Relaxed structures: Fm-3m ErSb(100) on I-42m Ag2BaGeS4(001)

5 cells of ErSb(100) on 2 of Ag2BaGeS4(001), with [031] along [1-10]; the film is strained by −0.4% and −0.4% in the plane and +0.3% along its normal. The learned potential PET-MAD placed the film on the substrate, for up to three pairs of terminations. DFT then relaxed up to 6 Å on each side of the interface, with the rest of the substrate held and the rest of the film rigid, and the same atoms of each slab alone.

The interface (24 Ag, 12 Ba, 20 Er, 12 Ge, 48 S and 20 Sb atoms), relaxed in r2SCAN+rVV10:
136
Lattice="6.8125 6.8125 0 -6.8125 6.8125 0 0 0 48" pbc="T T F"
S 1.258 1.415 6.611
S -1.277 5.429 6.598
S 1.258 8.227 6.611
S -1.277 12.242 6.598
Ag -0.01 3.42 6.693
Ag -0.01 10.233 6.693
Ge -0.007 0.008 7.775
Ge -0.007 6.82 7.775
Ba -3.407 3.408 8.037
Ba 3.406 3.408 8.037
S -5.502 5.57 9.092
S 1.311 5.57 9.092
S -1.315 8.065 9.108
S 5.498 8.065 9.108
Ag -0.001 3.415 9.797
Ag 0 10.227 9.797
Ag -3.41 6.813 9.907
Ag 3.403 6.813 9.907
S 2.094 2.119 10.68
S -2.097 4.698 10.681
S 2.094 8.931 10.68
S -2.097 11.51 10.681
Ba 0 0 11.91
Ge -3.406 3.406 11.91
Ge 3.406 3.406 11.91
Ba 0 6.813 11.91
S -2.113 2.113 13.161
S -4.7 4.7 13.161
S 2.113 4.7 13.161
S -2.113 8.925 13.161
Ag 0 3.406 13.911
Ag -3.406 6.813 13.911
Ag 3.406 6.812 13.911
Ag 0 10.219 13.911
S 1.293 1.293 14.66
S -1.293 5.519 14.66
S 5.519 5.519 14.66
S 1.293 8.106 14.66
Ge 0 0 15.911
Ba -3.406 3.406 15.911
Ba 3.406 3.406 15.911
Ge 0 6.813 15.911
S -1.293 1.293 17.162
S -5.519 5.519 17.162
S 1.293 5.519 17.162
S -1.293 8.106 17.162
Ag 0 3.406 17.911
Ag -3.406 6.813 17.911
Ag 3.406 6.812 17.911
Ag 0 10.219 17.911
S 2.113 2.113 18.661
S -2.113 4.7 18.661
S 4.7 4.7 18.661
S 2.113 8.925 18.661
Ba 0 0 19.912
Ge -3.406 3.406 19.912
Ge 3.406 3.406 19.912
Ba 0 6.813 19.912
S -2.113 2.113 21.163
S -4.7 4.7 21.163
S 2.113 4.7 21.163
S -2.113 8.925 21.163
Ag 0 3.406 21.912
Ag -3.406 6.813 21.912
Ag 3.406 6.812 21.912
Ag 0 10.219 21.912
S 1.293 1.293 22.661
S -1.293 5.519 22.661
S 5.519 5.519 22.661
S 1.293 8.106 22.661
Ge 0 0 23.912
Ba -3.406 3.406 23.912
Ba 3.406 3.406 23.912
Ge 0 6.813 23.912
S -5.504 5.54 25.165
S 1.262 5.49 25.176
S -1.269 8.13 25.173
S 5.511 8.082 25.173
Ag -0.239 3.489 25.844
Ag 0.229 10.137 25.812
Ag 3.512 6.534 26.127
Ag -3.509 7.093 26.186
S -2.315 4.902 26.621
S 2.305 8.727 26.587
S 1.964 2.332 26.765
S -1.963 11.299 26.752
Ba 0.011 13.602 27.801
Ba 0.008 6.826 27.907
Ge 3.41 10.197 27.859
Ge 3.408 3.418 28.072
S -1.711 2.506 28.972
S 1.749 11.065 29.035
S 2.413 5.105 29.205
S -2.397 8.554 29.206
Ag -3.696 6.434 29.517
Ag 3.751 7.186 29.537
Sb 0.001 6.851 31.708
Sb 1.315 2.67 31.865
Er -1.367 4.048 31.949
Er 2.687 5.403 31.946
Er -2.689 8.296 31.941
Er 1.372 9.665 31.902
Sb -1.316 11.036 31.851
Sb -4.033 5.557 32.099
Sb 4.027 8.158 32.094
Er -0.005 0.043 32.283
Er 0.003 6.856 34.943
Er 1.379 2.77 34.99
Sb -1.353 4.119 35.02
Sb 1.356 9.59 35.008
Er -1.373 10.934 34.985
Er -4.053 5.502 35.082
Sb 2.704 5.471 35.059
Sb -2.7 8.235 35.059
Er 4.051 8.204 35.081
Sb 0 0.04 35.172
Er 0 0.042 38.148
Sb 1.365 2.765 38.063
Er -1.362 4.13 38.148
Sb -4.085 5.49 38.063
Er 2.725 5.492 38.148
Sb 0.002 6.853 38.063
Er -2.725 8.217 38.148
Sb 4.09 8.215 38.063
Er 1.363 9.58 38.148
Sb -1.36 10.94 38.063
Er 1.365 2.764 41.061
Er -4.085 5.489 41.061
Er 0.003 6.852 41.061
Er 4.09 8.214 41.061
Er -1.36 10.939 41.061
Sb 0.003 0.04 41.335
Sb -1.36 4.128 41.335
Sb 2.728 5.49 41.335
Sb -2.722 8.215 41.335
Sb 1.365 9.578 41.335

The strained slab of Fm-3m ErSb(100) alone (20 Er and 20 Sb atoms), relaxed in r2SCAN+rVV10:
40
Lattice="6.8125 6.8125 0 -6.8125 6.8125 0 0 0 23.04" pbc="T T F"
Sb 1.367 2.764 6.817
Sb -4.083 5.489 6.817
Sb 0.005 6.852 6.817
Sb 4.093 8.214 6.817
Sb -1.358 10.939 6.817
Er 0.004 0.039 7.075
Er -1.358 4.127 7.075
Er 2.73 5.489 7.075
Er -2.72 8.214 7.075
Er 1.367 9.577 7.075
Er 1.368 2.763 9.951
Er -4.082 5.488 9.951
Er 0.005 6.851 9.951
Er 4.093 8.213 9.951
Er -1.357 10.938 9.951
Sb 0.005 0.038 10.052
Sb -1.357 4.125 10.052
Sb 2.73 5.488 10.052
Sb -2.72 8.213 10.052
Sb 1.368 9.575 10.052
Sb 1.368 2.76 13.027
Sb -4.082 5.485 13.027
Sb 0.005 6.848 13.027
Sb 4.093 8.21 13.027
Sb -1.357 10.935 13.027
Er 0.003 0.037 13.111
Er -1.359 4.125 13.111
Er 2.728 5.487 13.111
Er -2.722 8.212 13.111
Er 1.366 9.575 13.111
Er 1.368 2.759 16.024
Er -4.082 5.484 16.024
Er 0.006 6.847 16.024
Er 4.093 8.209 16.024
Er -1.357 10.934 16.024
Sb 0.006 0.035 16.298
Sb -1.357 4.123 16.298
Sb 2.731 5.485 16.298
Sb -2.719 8.21 16.298
Sb 1.368 9.573 16.298
